Relaxed structures from a DFT study of the aqueous cleavage of the Si-N bond of SiF3-NH2 (a cluster model of silicon nitride) by HF with H3O⁺; 3 further explicit waters, its parts already together

They can include metastable forms and fragments. Learned potentials proposed many of the starting structures.

The reactants' complex (4 F, 12 H, 1 N, 4 O and 1 Si atoms, charge +1, singlet), relaxed in B3LYP-D4 in a continuum of water:
22
pbc="F F F"
F -0.71 2.08 0.756
Si -1.291 2.204 -0.716
F -0.721 3.58 -1.281
F -2.859 2.415 -0.575
N -0.768 0.975 -1.753
F -2.272 -0.253 0.346
O 0.712 -2.581 -0.729
O -0.469 -1.443 1.515
O 1.62 0.349 1.607
O 1.563 -0.203 -0.951
H -0.611 1.254 -2.725
H -1.312 0.109 -1.728
H 0.252 -2.444 0.13
H -0.733 -1.83 2.365
H 1.287 -1.206 -0.921
H 1.387 -3.259 -0.563
H 0.273 -0.817 1.707
H -1.555 -0.736 0.845
H 1.352 1.258 1.821
H 2.433 0.184 2.112
H 0.74 0.294 -1.279
H 1.681 0.069 0.017

The products' complex (4 F, 12 H, 1 N, 4 O and 1 Si atoms, charge +1, singlet), relaxed in B3LYP-D4 in a continuum of water:
22
pbc="F F F"
F 0.362 0.65 -1.249
Si 1.777 0.993 -0.441
F 3.021 1.272 0.64
F 2.085 2.373 -1.315
N -2.143 -0.742 -0.871
F 2.704 0.018 -1.423
O 1.357 -0.51 0.641
O -1.711 1.137 1.262
O 0.105 -2.5 -0.52
O 0.698 2.001 0.73
H -1.383 -1.448 -0.791
H -3.058 -1.203 -0.819
H 0.539 -2.827 -1.325
H -2.048 -0.051 -0.099
H 2.095 -0.848 1.175
H 1.124 2.284 1.556
H -2.356 1.863 1.3
H -1.763 0.706 2.132
H -0.027 -3.283 0.039
H -2.058 -0.257 -1.771
H -0.229 1.668 0.954
H 0.909 -1.297 0.197

An intermediate (4 F, 12 H, 1 N, 4 O and 1 Si atoms, charge +1, singlet), relaxed in B3LYP-D4 in a continuum of water:
22
pbc="F F F"
F 0.154 1.548 -0.776
Si -1.131 0.566 -1.285
F -2.182 1.316 -0.216
F -1.511 1.566 -2.561
N -2.576 -0.6 -1.793
F -0.098 -0.399 -2.177
O 2.417 -0.004 2.198
O 1.641 -1.705 0.382
O 1.147 2.036 1.66
O -0.769 -0.628 0.148
H -3.475 -0.108 -1.797
H -2.441 -0.981 -2.735
H -0.988 -0.3 1.036
H 3.371 0.184 2.127
H 1.861 0.904 1.975
H 2.163 -1.676 -0.438
H 1.634 -2.637 0.657
H 2.184 -0.698 1.496
H 0.422 2.18 2.289
H -2.683 -1.403 -1.164
H 0.136 -1.058 0.192
H 0.723 1.897 0.78

An intermediate (4 F, 12 H, 1 N, 4 O and 1 Si atoms, charge +1, singlet), relaxed in B3LYP-D4 in a continuum of water:
22
pbc="F F F"
F -1.707 0.968 3.074
Si -1.024 0.775 1.619
F 0.547 1.172 1.433
F -1.872 0.034 0.44
N -0.435 -0.954 2.157
F -1.513 2.264 1.097
O -1.659 0.044 -2.396
O 1.084 -2.004 -0.132
O 1.674 2.027 -1.048
O 0.864 -0.205 -2.015
H 0.105 -1.419 1.403
H -1.215 -1.578 2.394
H -1.904 0.845 -2.888
H 0.174 -0.924 2.983
H -0.142 -0.089 -2.196
H -2.011 0.175 -1.497
H 2.012 -2.159 0.113
H 0.755 -2.869 -0.429
H 2.637 2.145 -1.075
H 1.445 1.979 -0.102
H 0.967 -0.912 -1.296
H 1.218 0.684 -1.64

An intermediate (4 F, 12 H, 1 N, 4 O and 1 Si atoms, charge +1, singlet), relaxed in B3LYP-D4 in a continuum of water:
22
pbc="F F F"
F 0.222 0.3 3.059
Si 0.712 -0.594 1.759
F -0.267 -1.824 2.155
F 2.25 -0.641 2.267
N 1.239 -1.612 0.233
F -1.031 -2.567 -1.262
O 0.205 0.651 0.722
O -0.88 2.752 1.425
O -1.692 -0.619 -2.546
O 0.435 0.966 -1.785
H 1.891 -1.123 -0.391
H 1.722 -2.469 0.529
H 1.268 0.642 -2.169
H 0.338 0.729 -0.301
H 0.438 -1.923 -0.346
H -0.265 1.551 1.082
H -0.377 3.22 2.113
H -1.759 2.595 1.811
H -1.345 -1.763 -1.798
H -2.519 -0.229 -2.22
H 0.404 1.916 -1.99
H -0.987 0.043 -2.348
